Relaxed surfaces of CaIrO3 (Cmcm)

Miller indices refer to the conventional cell with roughly a = 3.1 Å, b = 9.9 Å, c = 7.3 Å. A slab's termination, or an adsorbate's site, needn't be the most stable one. Unless it was free, the lattice is the bulk crystal's, which may come from another functional.

A (001) slab (4 Ca, 4 Ir and 12 O atoms, net moment 1.6 μB), relaxed in RPBE with the first 10 atoms held:
20
Lattice="3.229 0 0 1.6145 4.9966 0 0 0 28.3461" pbc="T T F"
O 1.614 1.24 11.205
Ir 3.229 0.002 11.575
O 3.229 3.755 11.936
O 3.229 0.774 13.427
Ca 1.614 2.493 13.427
O 3.229 3.755 14.919
Ir 3.229 0.002 15.28
O 1.614 1.24 15.65
Ca 3.229 2.501 17.132
O 1.614 4.225 17.132
O 3.229 3.928 7.465
Ir 1.614 4.989 7.982
O 1.614 1.197 8.282
Ca 3.229 2.464 9.673
O 1.614 4.152 9.767
O 1.614 1.252 18.567
Ir 3.229 0.039 19.016
O 3.229 3.803 19.457
Ca 1.614 2.346 20.572
O 3.229 0.824 20.861

A (001) slab with H added as an adsorbate (8 Ca, 1 H, 8 Ir and 24 O atoms, net moment 2.6 μB), relaxed in RPBE with the first 30 atoms held:
41
Lattice="1.6145 4.9966 0 -6.4579 0 0 0 0 28.3461" pbc="T T F"
O -3.229 0.824 6.235
O 0 0.824 6.235
Ca -4.843 2.346 6.524
Ca -1.614 2.346 6.524
O -3.229 3.803 7.639
O 0 3.803 7.639
Ir -3.229 0.039 8.08
Ir 0 0.039 8.08
O -4.843 1.252 8.529
O -1.614 1.252 8.529
Ca -3.229 2.501 9.964
Ca 0 2.501 9.964
O -4.843 4.225 9.964
O -1.614 4.225 9.964
O -4.843 1.24 11.446
O -1.614 1.24 11.446
Ir -3.229 0.002 11.817
Ir 0 0.002 11.817
O -3.229 3.755 12.177
O 0 3.755 12.177
O -3.229 0.774 13.669
O 0 0.774 13.669
Ca -4.843 2.493 13.669
Ca -1.614 2.493 13.669
O -3.229 3.755 15.16
O 0 3.755 15.16
Ir -3.229 0.002 15.521
Ir 0 0.002 15.521
O -4.843 1.24 15.891
O -1.614 1.24 15.891
Ca 0.002 2.47 17.307
O -4.878 4.184 17.334
O -1.583 4.183 17.338
Ca -3.229 2.533 17.387
O -1.613 1.254 18.83
O -4.838 1.365 18.9
Ir -6.413 0.119 19.093
Ir -3.264 0.122 19.095
O 0.003 3.811 19.47
O -3.224 4.051 19.588
H 0.009 3.451 20.369

A (001) slab with CH3 added as an adsorbate (1 C, 8 Ca, 3 H, 8 Ir and 24 O atoms, net moment 1.5 μB), relaxed in RPBE with the first 30 atoms held:
44
Lattice="1.6145 4.9966 0 -6.4579 0 0 0 0 28.3461" pbc="T T F"
O -3.229 0.824 6.235
O 0 0.824 6.235
Ca -4.843 2.346 6.524
Ca -1.614 2.346 6.524
O -3.229 3.803 7.639
O 0 3.803 7.639
Ir -3.229 0.039 8.08
Ir 0 0.039 8.08
O -4.843 1.252 8.529
O -1.614 1.252 8.529
Ca -3.229 2.501 9.964
Ca 0 2.501 9.964
O -4.843 4.225 9.964
O -1.614 4.225 9.964
O -4.843 1.24 11.446
O -1.614 1.24 11.446
Ir -3.229 0.002 11.817
Ir 0 0.002 11.817
O -3.229 3.755 12.177
O 0 3.755 12.177
O -3.229 0.774 13.669
O 0 0.774 13.669
Ca -4.843 2.493 13.669
Ca -1.614 2.493 13.669
O -3.229 3.755 15.16
O 0 3.755 15.16
Ir -3.229 0.002 15.521
Ir 0 0.002 15.521
O -4.843 1.24 15.891
O -1.614 1.24 15.891
O -4.834 4.191 17.348
O -1.623 4.222 17.328
Ca -3.2 2.507 17.41
Ca -0.03 2.551 17.449
O -1.606 1.259 18.845
O -4.849 1.262 18.851
Ir 0.005 0.055 19.111
Ir -3.229 0.139 19.367
O -3.236 4.04 19.722
O 0.011 4.032 19.715
C -3.223 0.832 21.326
H -2.31 1.413 21.505
H -4.1 1.468 21.494
H -1.638 4.955 21.991

A (001) slab with CH3 added as an adsorbate (1 C, 8 Ca, 3 H, 8 Ir and 24 O atoms, net moment 2.9 μB), relaxed in RPBE with the first 30 atoms held:
44
Lattice="1.6145 4.9966 0 -6.4579 0 0 0 0 28.3461" pbc="T T F"
O -3.229 0.824 6.235
O 0 0.824 6.235
Ca -4.843 2.346 6.524
Ca -1.614 2.346 6.524
O -3.229 3.803 7.639
O 0 3.803 7.639
Ir -3.229 0.039 8.08
Ir 0 0.039 8.08
O -4.843 1.252 8.529
O -1.614 1.252 8.529
Ca -3.229 2.501 9.964
Ca 0 2.501 9.964
O -4.843 4.225 9.964
O -1.614 4.225 9.964
O -4.843 1.24 11.446
O -1.614 1.24 11.446
Ir -3.229 0.002 11.817
Ir 0 0.002 11.817
O -3.229 3.755 12.177
O 0 3.755 12.177
O -3.229 0.774 13.669
O 0 0.774 13.669
Ca -4.843 2.493 13.669
Ca -1.614 2.493 13.669
O -3.229 3.755 15.16
O 0 3.755 15.16
Ir -3.229 0.002 15.521
Ir 0 0.002 15.521
O -4.843 1.24 15.891
O -1.614 1.24 15.891
Ca -3.227 2.474 17.309
O -4.8 4.183 17.345
O -1.658 4.187 17.345
Ca -0.002 2.543 17.367
O -4.851 1.274 18.818
O -1.615 1.379 18.858
Ir -3.198 0.136 19.097
Ir -0.039 0.139 19.09
O -3.233 3.862 19.592
O -0.002 4.084 19.611
C -3.232 3.429 20.966
H -4.124 2.812 21.145
H -2.323 2.839 21.15
H -3.251 4.292 21.654
